Relaxed crystal structures

NaCdSbS3 (C2/c), relaxed in r2SCAN:
{"group": "C2/c", "cell": {"a": 8.203, "b": 8.257, "c": 17.151, "beta": 103.08}, "sites": [["Na", "8f", 0.1621, 0.15, 0.0795], ["Cd", "4e", 0, 0.3804, 0.25], ["Cd", "4e", 0, 0.873, 0.25], ["Sb", "8f", 0.1789, 0.3759, 0.595], ["S", "8f", 0.0495, 0.4353, 0.4008], ["S", "8f", 0.0975, 0.0743, 0.9031], ["S", "8f", 0.2493, 0.3317, 0.7419]]}

Na3SbS4 (P-421c), relaxed in r2SCAN:
{"group": "P-42_1c", "cell": {"a": 7.131, "c": 7.341}, "sites": [["Na", "4d", 0, 0.5, 0.4222], ["Na", "2a", 0, 0, 0], ["Sb", "2b", 0, 0, 0.5], ["S", "8e", 0.2896, 0.3297, 0.1808]]}

NaCdSbS4 (I-4), relaxed in r2SCAN:
{"group": "I-4", "cell": {"a": 6.302, "c": 9.433}, "sites": [["Na", "2b", 0, 0, 0.5], ["Cd", "2c", 0, 0.5, 0.25], ["Sb", "2a", 0, 0, 0], ["S", "8g", 0.227, 0.2057, 0.1419]]}

Na3SbS4 (R3c), relaxed in r2SCAN:
{"group": "R3c", "cell": {"a": 10.131, "c": 12.823}, "sites": [["Na", "18b", 0.227, 0.8519, 0.1], ["Sb", "6a", 0, 0, 0.2349], ["S", "6a", 0, 0, 0.0521], ["S", "18b", 0.0971, 0.8505, 0.3019]]}

Na3SbS3 (R3m), relaxed in r2SCAN:
{"group": "R3m", "cell": {"a": 11.591, "c": 4.702}, "sites": [["Na", "9b", 0.8505, 0.1495, 0.565], ["Sb", "3a", 0, 0, -0.0307], ["S", "9b", 0.1088, 0.8912, 0.737]]}

Na3SbS3 (R3m), relaxed in PBEsol:
{"group": "R3m", "cell": {"a": 11.631, "c": 4.608}, "sites": [["Na", "9b", 0.8518, 0.1482, 0.565], ["Sb", "3a", 0, 0, 0.9801], ["S", "9b", 0.1082, 0.8918, 0.7396]]}

Na3SbS4 (I-42m), relaxed in r2SCAN:
{"group": "I-42m", "cell": {"a": 6.29, "c": 11.588}, "sites": [["Sb", "2a", 0, 0, 0], ["Na", "2b", 0, 0, 0.5], ["Na", "4d", 0, 0.5, 0.25], ["S", "8i", 0.2161, 0.2161, 0.1155]]}

Na5SbS4 (Cmc21), relaxed in r2SCAN:
{"group": "Cmc2_1", "cell": {"a": 7.903, "b": 14.764, "c": 8.869}, "sites": [["Sb", "4a", 0, 0.3269, 0.103], ["Na", "4a", 0.5, 0.3201, 0.0236], ["Na", "8b", 0.2038, 0.0447, 0.2406], ["Na", "8b", 0.2234, 0.141, -0.0759], ["S", "4a", 0, 0.0034, -0.0149], ["S", "4a", 0.5, -0.056, 0.2947], ["S", "8b", 0.2376, 0.2362, 0.1962]]}

Na3SbS4 (Pban), relaxed in r2SCAN:
{"group": "Pban", "origin": 1, "cell": {"a": 7.083, "b": 8.819, "c": 6.669}, "sites": [["Sb", "2a", 0, 0, 0], ["Na", "2b", 0.5, 0, 0], ["Na", "4j", 0, 0.27, 0.5], ["S", "8m", 0.2065, 0.1297, 0.2167]]}

Na3SbS4 (P42/nmc), relaxed in r2SCAN:
{"group": "P4_2/nmc", "origin": 1, "cell": {"a": 7.961, "c": 7.18}, "sites": [["Sb", "2a", 0, 0, 0], ["Na", "2b", 0, 0, 0.5], ["Na", "4d", 0, 0.5, 0.4502], ["S", "8g", 0, 0.2323, 0.1976]]}

Na2CdSbS4 (P-4), relaxed in r2SCAN:
{"group": "P-4", "cell": {"a": 6.487, "c": 10.578}, "sites": [["Sb", "1a", 0, 0, 0], ["Sb", "1d", 0.5, 0.5, 0.5], ["Na", "1c", 0.5, 0.5, 0], ["Na", "1b", 0, 0, 0.5], ["Cd", "2g", 0, 0.5, 0.2603], ["Na", "2g", 0, 0.5, 0.7597], ["S", "4h", 0.2045, 0.2358, 0.1141], ["S", "4h", 0.729, 0.7465, 0.6393]]}

Na2CdSbS4 (P2), relaxed in r2SCAN:
{"group": "P2", "cell": {"a": 6.763, "b": 8.364, "c": 6.889, "beta": 104.76}, "sites": [["Na", "1a", 0, 0, 0], ["Na", "1b", 0, 0.2444, 0.5], ["Na", "1c", 0.5, 0.7918, 0], ["Na", "1d", 0.5, 0.5148, 0.5], ["Cd", "1a", 0, 0.5794, 0], ["Cd", "1d", 0.5, 0.9813, 0.5], ["Sb", "1b", 0, 0.7764, 0.5], ["Sb", "1c", 0.5, 0.3289, 0], ["S", "2e", 0.2269, 0.9774, 0.7005], ["S", "2e", 0.2423, 0.4838, 0.7767], ["S", "2e", 0.2493, 0.7521, 0.2523], ["S", "2e", 0.3164, 0.2198, 0.2174]]}
